Relaxed point defects in Sr3RhC3N3 (P63/m)

Each is one defect in a periodic cell, named by the atoms that it adds and removes. Nearby atoms may have rearranged, and its site needn't be the most stable one. Unless it was free, the lattice is the bulk crystal's, which may come from another functional.

One interstitial C atom (C19N18Rh6Sr18, charge +3, atomic moments summing to 0.7 μB), loosely relaxed in r2SCAN:
61
Lattice="8.8756 0 -5.4348 -4.4378 7.6865 -5.4348 4.4378 7.6865 5.4348" pbc="T T T"
N 3 9.798 -6.891
C 3.73 4.32 -6.816
Sr 6.382 5.276 -6.793
N 3.35 5.494 -6.816
Sr 1.406 7.113 -6.772
Sr 5.487 10.619 -6.846
N 7.042 7.853 -6.703
C 1.826 9.987 -6.684
N 7.763 13.128 -6.658
Sr 3.367 4.893 -4.153
N 5.628 9.891 -4.154
N 9.777 2.101 -4.09
Sr 6.994 2.303 -4.146
C 9.567 3.314 -4.091
C 0.787 3.439 -4.059
Rh -0.028 5.142 -4.07
Rh 8.91 5.097 -4.07
C -1.906 5.316 -4.112
C 7.031 5.265 -4.061
C 1.182 6.597 -4.092
N 2.129 7.384 -4.092
Sr -1.639 8.085 -4.083
Sr 2.703 9.848 -4.08
C -0.017 10.356 -4.075
C 5.207 11.052 -4.115
Rh 4.412 12.762 -4.077
C 5.475 14.317 -4.056
N 5.822 5.503 -4.04
Sr 7.393 8.094 -4.018
Sr 7.757 12.604 -4.024
Rh -0.001 10.281 -2.059
N 2.614 0.175 -1.466
N 3.303 5.411 -1.52
C -1.105 8.797 -1.466
C 1.826 9.977 -1.473
C -0.707 12.027 -1.508
Sr 1.342 7.119 -1.416
N 6.902 7.84 -1.38
C 7.721 8.764 -1.382
N 11.955 9.705 -1.379
C 10.752 9.98 -1.381
Rh 8.88 10.255 -1.375
Sr 5.544 10.561 -1.356
Sr 2.021 12.997 -1.407
C 3.354 1.106 -1.256
Sr 1.026 2.885 -1.341
Sr 6.437 5.353 -1.337
Sr 10.236 7.207 -1.348
N 3 9.772 -1.269
C 3.721 4.32 -1.219
Rh 4.441 2.593 -0.651
C 6.985 5.422 1.348
C 1.091 6.655 1.326
N 1.854 7.624 1.282
Sr 7.406 8.161 1.283
N 1.323 13.248 1.284
Sr 3.422 5.102 1.351
N 5.843 5.879 1.357
N 10.685 7.59 1.411
Sr 2.6 10.023 1.411
N 5.657 9.972 1.406

One interstitial C atom (C19N18Rh6Sr18, charge -1, atomic moments summing to 0.4 μB), loosely relaxed in r2SCAN:
61
Lattice="8.8756 0 -5.4348 -4.4378 7.6865 -5.4348 4.4378 7.6865 5.4348" pbc="T T T"
N 3.121 5.292 -6.838
Sr 1.436 7.157 -6.777
N 7.12 7.746 -6.819
N -1.961 7.831 -6.771
N 3.137 9.732 -6.753
C 1.927 9.967 -6.755
Sr 5.583 10.471 -6.775
Sr 6.361 5.309 -6.725
N 4.945 6.748 -4.421
C 5.86 5.931 -4.162
Sr 3.316 4.857 -4.082
Rh -0.068 5.018 -4.052
C 1.021 6.562 -4.059
N 1.743 7.556 -4.057
Sr -1.381 8.148 -4.065
Sr 7.368 8.075 -4.076
Sr 2.674 9.895 -4.064
N 5.719 10.006 -4.068
C 5.227 11.135 -4.071
Sr 7.808 12.497 -4.067
Rh 4.412 12.839 -4.062
C 5.604 14.313 -4.06
N 10.015 2.117 -4.036
Sr 6.97 2.381 -4.048
C 9.609 3.283 -4.034
Rh 8.985 5.05 -4.025
C 6.863 5.104 -4.011
C -1.936 5.35 -4.037
N -3.111 5.712 -4.038
N 6.485 15.171 -4.044
C 3.745 4.278 -1.359
Sr 6.466 5.265 -1.356
N 3.289 5.421 -1.368
N 6.906 7.791 -1.351
C -1.014 8.727 -1.353
C 7.748 8.688 -1.365
N 3.147 9.607 -1.374
C 1.962 9.951 -1.368
Sr 5.548 10.488 -1.352
C 8.112 11.879 -1.369
C 3.309 1.053 -1.336
Rh 4.484 2.531 -1.319
Sr 1.1 2.807 -1.331
Sr 1.444 7.15 -1.342
Sr 10.358 7.153 -1.342
N 12.01 9.675 -1.337
C 10.806 9.931 -1.337
Rh 8.926 10.169 -1.341
Rh 0.094 10.259 -1.348
C -0.663 11.994 -1.339
Sr 1.954 13.035 -1.338
N -1.062 13.16 -1.333
Sr 3.402 4.888 1.366
C 6.969 5.415 1.375
N 5.789 5.757 1.397
C 1.148 6.607 1.381
N 2.086 7.421 1.361
Sr 7.444 8.173 1.367
N 5.517 9.8 1.378
Sr 2.521 9.922 1.37
C 5.123 10.967 1.371

One interstitial N atom (C18N19Rh6Sr18, charge +1), loosely relaxed in r2SCAN:
61
Lattice="8.8756 0 -5.4348 -4.4378 7.6865 -5.4348 4.4378 7.6865 5.4348" pbc="T T T"
N 3.059 9.594 -6.913
C 3.744 4.278 -6.813
Sr 6.373 5.317 -6.819
N 3.383 5.457 -6.843
Sr 1.462 7.098 -6.808
C 7.706 8.723 -6.838
C 1.898 9.929 -6.802
Sr 5.455 10.497 -6.818
N 6.876 7.852 -6.683
N 7.817 13.121 -6.686
N 9.813 2.052 -4.111
Sr 6.987 2.265 -4.147
C 9.586 3.26 -4.1
C 0.756 3.426 -4.095
Sr 3.396 4.861 -4.149
Rh 8.926 5.046 -4.098
Rh 0.017 5.162 -4.08
C -1.875 5.31 -4.111
C 7.055 5.284 -4.094
N 5.846 5.532 -4.086
C 1.242 6.618 -4.094
N 2.181 7.411 -4.101
Sr 7.513 8.12 -4.051
Sr -1.373 8.289 -4.106
Sr 2.368 9.99 -4.102
N 5.819 9.991 -4.114
N 0.008 10.217 -4.117
C 5.198 11.054 -4.106
Rh 4.368 12.762 -4.122
C 5.509 14.259 -4.086
Sr 7.742 12.457 -4.048
Rh 0.01 10.211 -1.697
N 2.422 0.187 -1.486
N 3.435 5.468 -1.482
C 3.27 1.047 -1.372
Sr 1.015 2.818 -1.381
C 3.749 4.301 -1.367
Sr 6.401 5.371 -1.377
Sr 1.474 7.113 -1.385
Sr 10.318 7.155 -1.379
N 6.861 7.855 -1.411
C 7.721 8.738 -1.381
N 11.958 9.637 -1.406
C 10.765 9.945 -1.378
C 1.89 9.952 -1.4
Sr 5.511 10.513 -1.383
C -0.707 11.97 -1.407
Sr 1.964 13.042 -1.388
Rh 8.896 10.215 -1.337
N 3.063 9.681 -1.246
Rh 4.455 2.533 -1.118
Sr 3.461 4.681 1.33
C 6.929 5.406 1.339
N 5.773 5.82 1.336
C 1.128 6.608 1.328
N 1.757 7.666 1.312
Sr 7.393 8.148 1.286
N 5.596 9.945 1.346
N 1.332 13.018 1.307
N 10.758 7.502 1.364
Sr 2.521 10.076 1.388

Sr in place of one Rh atom (C18N18Rh5Sr19, charge -3), loosely relaxed in r2SCAN:
60
Lattice="8.8756 0 -5.4348 -4.4378 7.6865 -5.4348 4.4378 7.6865 5.4348" pbc="T T T"
N 3.404 5.571 -6.878
Sr 1.522 7.303 -6.864
N -1.904 7.762 -6.886
N 7.521 2.394 -6.786
N 7.163 7.655 -6.752
N 3.042 9.705 -6.849
Sr 5.546 9.791 -6.775
Sr 6.275 5.333 -6.736
N 5.678 5.58 -4.159
Sr 2.495 10.11 -4.156
C 5.196 11.029 -4.211
Sr 7.779 12.53 -4.151
Rh 4.462 12.798 -4.233
C 5.593 14.34 -4.207
Sr 6.986 2.476 -4.062
Sr 3.296 4.856 -4.121
Rh 0.011 5.133 -4.144
C -1.88 5.343 -4.115
C 1.152 6.654 -4.12
N 1.944 7.605 -4.103
Sr -1.359 8.094 -4.143
N 5.6 9.859 -4.113
Sr 7.55 8.073 -4.033
C 9.688 3.147 -3.815
C 6.859 5.355 -3.789
C 10.09 6.73 -3.796
Sr 8.889 5.057 -2.431
C 3.397 0.971 -1.42
C 6.309 2.459 -1.411
Rh 4.412 2.569 -1.398
C 3.46 4.218 -1.383
Sr 10.838 7.628 -1.37
N 6.828 7.906 -1.38
C -0.957 8.643 -1.375
C 7.765 8.726 -1.384
N 3.081 9.76 -1.438
C 1.898 10.117 -1.424
Rh 0.014 10.251 -1.407
Rh 8.833 10.307 -1.388
C 10.725 10.271 -1.391
Sr 5.525 10.402 -1.431
C -0.835 11.968 -1.429
C 8.056 12.037 -1.42
Sr 1.768 13.086 -1.419
N -1.108 13.178 -1.415
Sr 1.125 2.584 -1.338
N 3.107 5.42 -1.336
Sr 5.729 5.632 -1.343
Sr 1.509 7.284 -1.31
C 6.997 5.326 1.243
N 1.182 2.003 1.271
Sr 3.242 4.885 1.339
N 5.773 5.502 1.342
N 10.821 7.606 1.315
N 1.928 7.711 1.29
Sr 7.44 8.118 1.295
N 5.61 9.897 1.336
Sr 2.612 10.082 1.304
C 5.212 11.069 1.318
N 1.347 13.284 1.334

Sr in place of one Rh atom (C18N18Rh5Sr19, charge +2, atomic moments summing to 0.4 μB), loosely relaxed in r2SCAN:
60
Lattice="8.8756 0 -5.4348 -4.4378 7.6865 -5.4348 4.4378 7.6865 5.4348" pbc="T T T"
Sr 5.876 5.734 -6.871
C 3.556 4.337 -6.764
N 3.243 5.531 -6.76
Sr 1.391 7.203 -6.757
N -1.629 7.616 -6.766
N 6.765 8.063 -6.806
C 7.657 8.912 -6.786
N 3.041 9.862 -6.802
Sr 5.472 10.541 -6.767
N 7.422 2.162 -6.669
C 7.023 5.275 -4.402
N 9.688 1.755 -4.079
N 1.922 7.591 -4.075
Sr 7.484 8.171 -4.115
Sr 2.513 10.097 -4.081
Sr 7.776 12.555 -4.093
Rh 4.45 12.782 -4.106
C 5.569 14.299 -4.076
Sr 6.877 2.332 -4.017
Sr 3.347 4.743 -3.985
C -1.827 5.378 -3.95
N 5.899 5.575 -4.015
Sr -1.22 8.163 -4.003
N 5.53 9.845 -4.019
C 5.17 11.019 -4.047
C 0.698 3.286 -3.871
C 1.195 6.6 -3.943
Rh 0.049 5.087 -3.821
Sr 0.915 1.632 -1.485
Sr 6.351 5.333 -1.359
Sr 1.915 7.564 -1.413
N 7.021 7.755 -1.433
C 7.731 8.757 -1.401
Rh -0.043 10.388 -1.377
C -0.726 12.167 -1.362
N -1.015 13.361 -1.383
C 3.471 0.982 -1.346
C 6.274 2.414 -1.332
Rh 4.397 2.592 -1.347
C 3.71 4.354 -1.292
N 3.379 5.541 -1.279
Sr 10.273 7.266 -1.349
N 3.036 9.972 -1.299
C 10.652 10.119 -1.255
C 1.821 10.217 -1.333
Rh 8.796 10.321 -1.309
Sr 5.483 10.56 -1.285
Sr 2.06 12.955 -1.331
Sr 0.256 4.766 -0.423
C 1.179 2.881 1.134
C 1.172 6.66 1.085
C 7.015 5.384 1.344
Sr 7.53 8.15 1.301
N 1.404 13.281 1.343
Sr 3.418 4.882 1.382
N 5.829 5.717 1.368
N 10.78 7.574 1.379
N 5.481 9.797 1.394
N 1.688 7.711 1.456
Sr 2.351 10.216 1.46

Sr in place of one Rh atom (C18N18Rh5Sr19, charge -2, atomic moments summing to 0.4 μB), loosely relaxed in r2SCAN:
60
Lattice="8.8756 0 -5.4348 -4.4378 7.6865 -5.4348 4.4378 7.6865 5.4348" pbc="T T T"
N 3.373 5.549 -6.874
Sr 1.524 7.291 -6.864
N 3.054 9.727 -6.854
N 7.519 2.362 -6.775
N 7.206 7.654 -6.754
Sr 5.551 9.765 -6.773
Sr 6.28 5.346 -6.744
Rh 4.453 12.807 -4.293
Rh 0.011 5.116 -4.159
N 5.654 5.65 -4.152
Sr 2.509 10.093 -4.156
C 5.195 11.043 -4.219
Sr 7.778 12.541 -4.151
C 5.591 14.34 -4.203
Sr 6.973 2.461 -4.059
Sr 3.278 4.831 -4.133
C -1.879 5.337 -4.105
C 1.148 6.639 -4.125
N 1.944 7.585 -4.111
Sr -1.361 8.075 -4.143
N 5.609 9.877 -4.118
Sr 7.562 8.107 -4.039
C 9.678 3.14 -3.821
C 6.821 5.379 -3.789
C 10.073 6.7 -3.781
Sr 8.851 5.027 -2.425
N 2.497 0.111 -1.441
C 3.372 0.987 -1.417
C 6.307 2.426 -1.411
Rh 4.411 2.569 -1.411
C 3.488 4.208 -1.379
Sr 10.854 7.593 -1.351
N 6.799 7.947 -1.378
C -0.931 8.656 -1.373
C 7.73 8.764 -1.381
N 3.096 9.717 -1.432
C 1.916 10.076 -1.42
C 10.728 10.246 -1.378
Rh 0.035 10.259 -1.416
Rh 8.845 10.3 -1.395
Sr 5.51 10.461 -1.435
C -0.752 11.993 -1.412
C 8.077 12.03 -1.423
Sr 1.847 13.06 -1.422
N -1.033 13.199 -1.401
Sr 1.121 2.656 -1.333
N 3.079 5.387 -1.333
Sr 5.708 5.679 -1.337
Sr 1.466 7.26 -1.319
C 6.993 5.344 1.23
N 1.184 2.008 1.256
N 5.773 5.538 1.337
N 10.814 7.609 1.321
N 1.913 7.668 1.281
Sr 7.467 8.141 1.296
N 5.59 9.882 1.348
Sr 2.583 10.075 1.3
C 5.192 11.052 1.324
N 1.352 13.282 1.345
Sr 3.251 4.869 1.367

Sr in place of one N atom (C18N17Rh6Sr19, charge -1), relaxed in r2SCAN:
60
Lattice="8.8756 0 -5.4348 -4.4378 7.6865 -5.4348 4.4378 7.6865 5.4348" pbc="T T T"
Sr 5.482 10.704 -6.886
N 7.54 2.105 -6.811
C 3.819 4.428 -6.804
N 3.495 5.622 -6.767
Sr 1.295 7.015 -6.817
N -1.99 7.813 -6.792
N 6.66 7.982 -6.804
C 7.602 8.779 -6.787
Sr 6.764 5.198 -6.651
N 3.178 9.401 -6.69
C 2 9.766 -6.745
Sr 4.611 7.504 -5.262
C 6.209 5.72 -4.197
Sr 6.901 2.44 -4.076
C 0.8 3.374 -4.061
C 9.407 3.445 -4.112
Rh 0.137 5.152 -4.089
Rh 8.797 5.192 -4.054
C -1.75 5.392 -4.096
N -2.953 5.65 -4.13
C 1.385 6.58 -4.061
C 9.92 6.678 -4.075
N 2.289 7.427 -4.07
Sr -1.606 8.205 -4.055
N 5.356 9.73 -4.132
C 5.088 10.938 -4.105
Sr 7.909 12.608 -4.062
Rh 4.454 12.724 -4.065
C 5.583 14.258 -4.122
Sr 3.691 4.569 -4
Sr 7.596 8.158 -4.027
Sr 2.32 10.107 -4.033
Sr 6.45 5.419 -1.613
Sr 10.345 7.233 -1.394
C 10.767 10.028 -1.393
Rh -0.027 10.223 -1.361
Rh 8.897 10.333 -1.395
Sr 5.493 10.465 -1.372
C -0.73 11.981 -1.356
Sr 1.939 12.993 -1.358
C 3.32 1.003 -1.346
Rh 4.565 2.424 -1.316
Sr 1.138 2.833 -1.315
C 3.817 4.169 -1.25
N 3.327 5.296 -1.276
Sr 1.591 7.161 -1.329
C 7.751 8.827 -1.307
N 3.055 9.709 -1.33
C 1.846 9.964 -1.314
N -1.086 13.165 -1.34
N 6.939 7.906 -1.237
N 1.082 2.312 1.326
C 7.004 5.323 1.338
N 10.81 7.515 1.316
Sr 3.275 4.927 1.392
N 5.804 5.576 1.39
N 2.013 7.49 1.359
Sr 7.415 8.113 1.373
N 5.546 9.865 1.376
Sr 2.603 9.962 1.369

Rh in place of one Sr atom (C18N18Rh7Sr17, charge +1), loosely relaxed in r2SCAN:
60
Lattice="8.8756 0 -5.4348 -4.4378 7.6865 -5.4348 4.4378 7.6865 5.4348" pbc="T T T"
Sr 6.311 5.605 -6.879
N 3.117 9.673 -6.856
Sr 5.571 10.389 -6.855
C 3.761 4.415 -6.775
N 3.419 5.597 -6.823
C 1.925 9.949 -6.782
Sr 1.326 7.149 -6.738
N 7.42 8.036 -6.686
N 7.569 13.049 -6.745
N 5.75 9.95 -4.157
Sr 6.927 2.25 -4.086
C 9.541 3.33 -4.116
Sr 3.381 4.85 -4.06
Rh 0.042 5.03 -4.101
Rh 8.755 5.093 -4.065
C -1.843 5.306 -4.073
C 6.886 5.469 -4.066
N 5.746 5.903 -4.075
C 1.21 6.533 -4.103
C 9.898 6.603 -4.079
N 2.088 7.388 -4.081
Sr 7.554 8.236 -4.057
Sr 2.393 9.933 -4.065
C 5.158 11.032 -4.126
Sr 7.765 12.53 -4.021
Rh 4.336 12.732 -4.038
C 5.476 14.231 -4.04
Rh -1.235 9.445 -3.93
C -1.145 8.706 -2.256
Sr 1.188 7.081 -1.468
Rh 0.146 10.322 -1.506
N 2.549 0.142 -1.431
Sr 1.061 2.743 -1.411
Sr 5.528 10.498 -1.367
C 3.676 4.29 -1.299
N 3.133 5.39 -1.341
Sr 6.365 5.351 -1.293
Sr 10.208 7.198 -1.303
N 7.104 7.784 -1.348
C 7.813 8.792 -1.319
N 3.136 9.539 -1.303
N 11.932 9.577 -1.349
C 1.942 9.759 -1.306
C 10.774 9.991 -1.337
Rh 8.903 10.336 -1.293
C -0.806 11.934 -1.295
Sr 1.924 13.07 -1.284
C 3.316 1.058 -1.215
Rh 4.489 2.576 -1.187
N 1.239 2.25 1.17
C 5.174 10.971 1.338
Sr 3.334 4.849 1.381
C 6.902 5.376 1.416
N 5.727 5.737 1.411
N 10.699 7.496 1.375
N 1.674 7.635 1.382
Sr 7.466 8.171 1.393
N 5.543 9.793 1.354
Sr 2.498 10.091 1.41
N 1.368 13.071 1.368

Rh in place of one Sr atom (C18N18Rh7Sr17, charge -1), relaxed in r2SCAN:
60
Lattice="8.8756 0 -5.4348 -4.4378 7.6865 -5.4348 4.4378 7.6865 5.4348" pbc="T T T"
Sr 5.524 10.283 -6.921
C 3.742 4.416 -6.78
Sr 6.395 5.522 -6.843
N 3.415 5.602 -6.83
N 7.333 8.059 -6.812
N 3.055 9.613 -6.79
Sr 1.338 7.16 -6.716
C 1.877 9.96 -6.747
N 5.632 9.851 -4.157
N 9.514 2.073 -4.119
Sr 6.844 2.295 -4.058
C 9.396 3.288 -4.098
Sr 3.431 4.85 -4.053
Rh 0.094 5.007 -4.085
Rh 8.829 5.122 -4.076
C -1.79 5.278 -4.061
C 6.968 5.427 -4.085
N 5.797 5.822 -4.104
C 1.267 6.502 -4.088
C 9.962 6.631 -4.087
N 2.164 7.345 -4.075
Sr 7.532 8.2 -4.103
C 5.156 10.987 -4.141
Rh 4.371 12.716 -4.057
Rh -0.665 9.417 -3.985
Sr 2.442 9.898 -4.049
Sr 7.801 12.59 -4.019
C 5.485 14.238 -4.049
C -1.132 8.673 -2.379
Rh 0.046 10.419 -1.461
N 2.516 0.152 -1.419
Sr 1.255 7.113 -1.448
Sr 10.246 7.186 -1.351
N 6.983 7.826 -1.363
N 11.888 9.607 -1.359
Sr 5.479 10.499 -1.355
Sr 1.035 2.685 -1.297
C 3.698 4.347 -1.312
Sr 6.38 5.354 -1.335
N 3.305 5.51 -1.33
C 7.746 8.794 -1.337
N 3.039 9.655 -1.328
C 1.84 9.875 -1.274
C 10.723 9.996 -1.339
Rh 8.855 10.326 -1.314
C -0.818 12.078 -1.277
Sr 1.904 13.094 -1.272
N -1.029 13.287 -1.294
C 3.301 1.065 -1.231
Rh 4.447 2.6 -1.223
N 1.778 7.651 1.337
Sr 3.346 4.822 1.388
C 6.932 5.349 1.407
N 5.763 5.729 1.408
N 10.705 7.506 1.379
Sr 7.434 8.159 1.395
N 5.456 9.72 1.382
Sr 2.493 10.088 1.413
C 5.168 10.922 1.386
N 1.42 13.04 1.395

Rh in place of one Sr atom (C18N18Rh7Sr17, charge -3), loosely relaxed in r2SCAN:
60
Lattice="8.8756 0 -5.4348 -4.4378 7.6865 -5.4348 4.4378 7.6865 5.4348" pbc="T T T"
C 3.735 4.366 -6.794
N 3.382 5.545 -6.825
Sr 6.413 5.471 -6.833
N 3.063 9.594 -6.802
C 1.887 9.972 -6.797
Sr 5.519 10.426 -6.825
Sr 1.344 7.176 -6.749
N 7.198 7.779 -6.683
N 9.826 2.049 -4.185
Sr 7.569 8.232 -4.209
Sr 6.992 2.277 -4.068
C 9.604 3.267 -4.098
Sr 3.42 4.864 -4.063
Rh 0.083 4.988 -4.11
Rh 8.853 5.06 -4.055
C -1.806 5.276 -4.066
C 6.99 5.356 -4.087
N 5.816 5.745 -4.097
C 1.195 6.528 -4.095
C 9.988 6.567 -4.055
N 2.046 7.417 -4.104
N 5.565 9.836 -4.081
C 5.102 10.974 -4.078
Sr 7.804 12.51 -4.082
Rh 4.376 12.736 -4.068
C 5.528 14.232 -4.059
Sr 2.302 9.97 -4.043
Rh -1.443 9.562 -3.541
C -1.179 8.802 -1.81
N 2.54 0.18 -1.524
Rh 4.464 2.637 -1.39
Sr 1.084 2.74 -1.351
Sr 6.35 5.374 -1.382
N 3.274 5.539 -1.353
Sr 1.231 7.21 -1.414
Sr 10.325 7.17 -1.35
N 6.934 7.853 -1.409
C 7.749 8.776 -1.395
N 3.076 9.492 -1.353
N 11.929 9.624 -1.366
C 10.756 9.995 -1.354
Rh 0.105 10.419 -1.381
Sr 5.421 10.396 -1.363
C 3.317 1.104 -1.346
C 3.683 4.377 -1.346
C 1.898 9.898 -1.341
Rh 8.881 10.288 -1.344
C -0.693 12.124 -1.304
Sr 1.91 13.126 -1.295
N -1.004 13.332 -1.266
N 5.783 5.781 1.325
Sr 7.494 8.2 1.337
N 5.473 9.71 1.344
Sr 2.475 10.04 1.322
C 5.161 10.907 1.349
Sr 3.373 4.87 1.418
C 6.947 5.394 1.358
N 10.74 7.507 1.377
N 1.845 7.561 1.379
N 1.412 13.074 1.388

Rh in place of one Sr atom (C18N18Rh7Sr17, charge +2, atomic moments summing to 0.4 μB), relaxed in r2SCAN:
60
Lattice="8.8756 0 -5.4348 -4.4378 7.6865 -5.4348 4.4378 7.6865 5.4348" pbc="T T T"
N 3.105 9.6 -6.875
Sr 5.561 10.347 -6.868
C 3.738 4.387 -6.779
N 3.383 5.567 -6.817
Sr 6.286 5.587 -6.818
Sr 1.331 7.131 -6.776
N -1.789 7.793 -6.807
C 1.929 9.911 -6.791
N 7.4 8.017 -6.711
N 7.702 13.139 -6.728
N 5.719 9.918 -4.157
Sr 6.962 2.256 -4.118
C 9.547 3.324 -4.11
Sr 3.415 4.828 -4.079
Rh 0.057 5.065 -4.109
Rh 8.795 5.09 -4.06
C -1.845 5.325 -4.059
C 6.927 5.432 -4.051
N 5.771 5.835 -4.071
C 1.25 6.57 -4.108
C 9.923 6.61 -4.082
N 2.142 7.394 -4.068
Sr 7.535 8.207 -4.058
C 5.145 11.007 -4.138
Rh 4.339 12.721 -4.066
C 5.469 14.228 -4.062
Rh -1.281 9.397 -3.976
Sr 2.359 9.964 -4.049
Sr 7.736 12.513 -4.024
C -1.165 8.684 -2.285
Rh 0.076 10.323 -1.518
Sr 1.072 2.801 -1.364
N 3.006 5.326 -1.388
Sr 1.159 7.113 -1.439
N 11.952 9.653 -1.38
Sr 5.53 10.473 -1.406
C 3.644 4.29 -1.301
Sr 6.406 5.362 -1.307
Sr 10.252 7.208 -1.325
N 7.046 7.819 -1.329
C 7.805 8.789 -1.311
N 3.096 9.679 -1.289
C 1.89 9.829 -1.305
C 10.778 10.02 -1.35
Rh 8.906 10.326 -1.319
C -0.803 11.976 -1.299
Sr 1.908 13.062 -1.315
C 3.338 1.055 -1.067
Rh 4.503 2.598 -1.142
N 1.143 2.194 1.183
N 1.712 7.637 1.345
C 5.197 11.001 1.334
Sr 3.332 4.84 1.395
C 6.908 5.366 1.406
N 5.731 5.723 1.411
N 10.66 7.52 1.372
Sr 7.505 8.163 1.411
N 5.621 9.855 1.383
Sr 2.472 10.09 1.406
N 1.377 13.028 1.378

Rh in place of one Sr atom (C18N18Rh7Sr17, charge -2, atomic moments summing to 0.5 μB), loosely relaxed in r2SCAN:
60
Lattice="8.8756 0 -5.4348 -4.4378 7.6865 -5.4348 4.4378 7.6865 5.4348" pbc="T T T"
Sr 5.533 10.378 -6.884
C 3.74 4.39 -6.781
Sr 6.406 5.485 -6.835
N 3.399 5.572 -6.827
N 3.055 9.617 -6.829
C 1.874 9.97 -6.774
Sr 1.335 7.172 -6.735
N 7.294 7.866 -6.727
N 7.837 13.313 -6.697
N 9.863 2.08 -4.19
Sr 6.959 2.276 -4.068
C 9.555 3.274 -4.126
Sr 3.415 4.873 -4.055
Rh 0.086 4.993 -4.094
Rh 8.838 5.062 -4.059
C -1.801 5.271 -4.058
C 6.976 5.378 -4.082
N 5.809 5.783 -4.091
C 1.212 6.526 -4.096
C 9.958 6.579 -4.062
N 2.07 7.408 -4.095
Sr 7.553 8.2 -4.149
N 5.631 9.849 -4.132
C 5.124 10.969 -4.116
Rh 4.369 12.717 -4.065
Sr 2.265 9.964 -4.046
Sr 7.801 12.517 -4.046
C 5.509 14.22 -4.049
Rh -1.235 9.547 -3.761
C -1.179 8.762 -2.074
N 2.535 0.162 -1.483
Sr 1.07 2.735 -1.356
Sr 6.359 5.359 -1.356
Sr 1.229 7.161 -1.429
N 6.972 7.832 -1.39
C 7.756 8.782 -1.364
N 11.915 9.612 -1.358
Rh 0.115 10.439 -1.445
Sr 5.445 10.428 -1.37
C 3.297 1.091 -1.272
Rh 4.442 2.625 -1.295
C 3.682 4.371 -1.319
N 3.279 5.532 -1.346
Sr 10.271 7.18 -1.34
N 3.076 9.51 -1.315
C 1.894 9.861 -1.307
C 10.745 9.993 -1.342
Rh 8.873 10.306 -1.325
C -0.73 12.115 -1.291
Sr 1.928 13.117 -1.273
N 5.463 9.711 1.349
C 5.166 10.912 1.347
Sr 3.366 4.9 1.411
C 6.94 5.381 1.382
N 5.776 5.773 1.362
N 10.709 7.505 1.385
N 1.789 7.591 1.375
Sr 7.474 8.184 1.371
Sr 2.489 10.053 1.366
N 1.413 13.047 1.401

Rh in place of one C atom (C17N18Rh7Sr18, charge +1), relaxed in r2SCAN:
60
Lattice="8.8756 0 -5.4348 -4.4378 7.6865 -5.4348 4.4378 7.6865 5.4348" pbc="T T T"
Sr 6.085 5.723 -7.058
N 3.122 5.358 -6.888
C 3.731 4.306 -6.806
Sr 1.326 7.136 -6.779
N 6.818 8.066 -6.842
C 1.935 9.921 -6.753
Sr 5.525 10.552 -6.757
N 7.63 13.06 -6.831
N 3.127 9.6 -6.74
Rh 6.54 4.731 -4.471
Rh 8.964 5.009 -4.172
C -1.947 5.392 -4.18
Sr 7.742 12.461 -4.167
C 9.648 3.279 -4.109
Rh -0.07 5.139 -4.098
C 1.118 6.607 -4.062
N 1.971 7.492 -4.051
Sr 7.314 8.075 -4.117
Sr -1.337 8.224 -4.093
Sr 2.547 9.97 -4.07
Rh 4.292 12.789 -4.09
C 5.524 14.197 -4.073
N 6.489 14.963 -4.071
Sr 7.197 1.936 -3.95
N 9.982 2.105 -4.029
Sr 3.375 4.914 -4.02
C 9.949 6.614 -4.044
N 5.781 10.053 -4.02
C 5.161 11.12 -4.043
N 5.607 6.154 -3.938
Sr 6.265 5.464 -1.452
N 2.441 0.194 -1.362
Sr 1.08 2.874 -1.401
Sr 1.461 7.182 -1.355
N 7.214 7.978 -1.381
C -1.102 8.842 -1.378
N 12.108 9.378 -1.382
C 2.002 9.957 -1.354
Rh 0.126 10.263 -1.386
C -0.712 11.948 -1.406
Sr 1.882 13.084 -1.424
C 3.296 1.078 -1.34
Rh 4.493 2.535 -1.299
C 3.716 4.258 -1.33
N 3.248 5.4 -1.328
Sr 10.311 7.152 -1.327
N 3.179 9.599 -1.335
C 11.02 9.916 -1.291
Sr 5.556 10.546 -1.336
C 8.005 8.894 -1.198
Rh 9.169 10.397 -1.089
N 1.282 13.325 1.207
Sr 3.388 4.868 1.345
C 6.861 5.454 1.292
N 5.711 5.888 1.288
N 5.583 9.949 1.342
C 5.14 11.1 1.346
N 1.831 7.577 1.403
Sr 7.416 8.205 1.413
Sr 2.517 10.045 1.358

Rh in place of one C atom (C17N18Rh7Sr18, charge -2, atomic moments summing to 0.9 μB), loosely relaxed in r2SCAN:
60
Lattice="8.8756 0 -5.4348 -4.4378 7.6865 -5.4348 4.4378 7.6865 5.4348" pbc="T T T"
Sr 6.054 5.548 -6.944
N 6.75 7.986 -6.892
N 3.237 5.364 -6.843
Sr 1.444 7.134 -6.785
C 7.684 8.784 -6.836
N 3.082 9.615 -6.76
C 1.886 9.916 -6.775
Sr 5.472 10.523 -6.799
Rh 6.924 5.126 -4.331
N 9.848 2.074 -4.104
Sr 7.066 2.205 -4.091
C 0.723 3.415 -4.063
Sr 3.464 4.887 -4.08
Rh -0.045 5.146 -4.106
C -1.919 5.397 -4.137
C 1.147 6.617 -4.052
Sr 7.263 8.052 -4.073
Sr -1.487 8.209 -4.111
N 5.545 9.931 -4.072
Sr 2.572 9.968 -4.084
C 5.156 11.098 -4.068
Sr 7.789 12.463 -4.094
Rh 4.412 12.832 -4.085
C 5.622 14.279 -4.07
N 6.552 15.084 -4.056
C 9.66 3.306 -3.99
N 2 7.5 -4.04
Rh 9.326 5.12 -3.874
N 5.49 6.187 -3.884
Sr 6.199 5.453 -1.479
N 2.352 0.17 -1.39
C 3.231 1.031 -1.362
C 3.662 4.202 -1.354
N 3.214 5.346 -1.354
Sr 10.441 7.148 -1.365
C 7.719 8.709 -1.356
N 11.971 9.587 -1.402
N 3.12 9.732 -1.389
C 10.787 9.917 -1.393
C 1.913 9.976 -1.377
Rh 0.036 10.226 -1.381
Rh 8.902 10.183 -1.423
Sr 5.53 10.527 -1.35
C 8.1 11.885 -1.39
Sr 1.938 13.042 -1.397
Rh 4.443 2.478 -1.32
Sr 1 2.912 -1.295
Sr 1.432 7.141 -1.291
N 6.785 7.919 -1.252
C -0.649 11.987 -1.344
N -0.933 13.183 -1.308
C 6.978 5.42 1.312
N 5.802 5.779 1.33
N 2.334 7.556 1.25
Sr 2.53 10.03 1.35
N 1.311 13.341 1.258
Sr 3.488 4.819 1.367
C 1.451 6.698 1.413
Sr 7.397 8.195 1.364
N 5.554 9.935 1.379
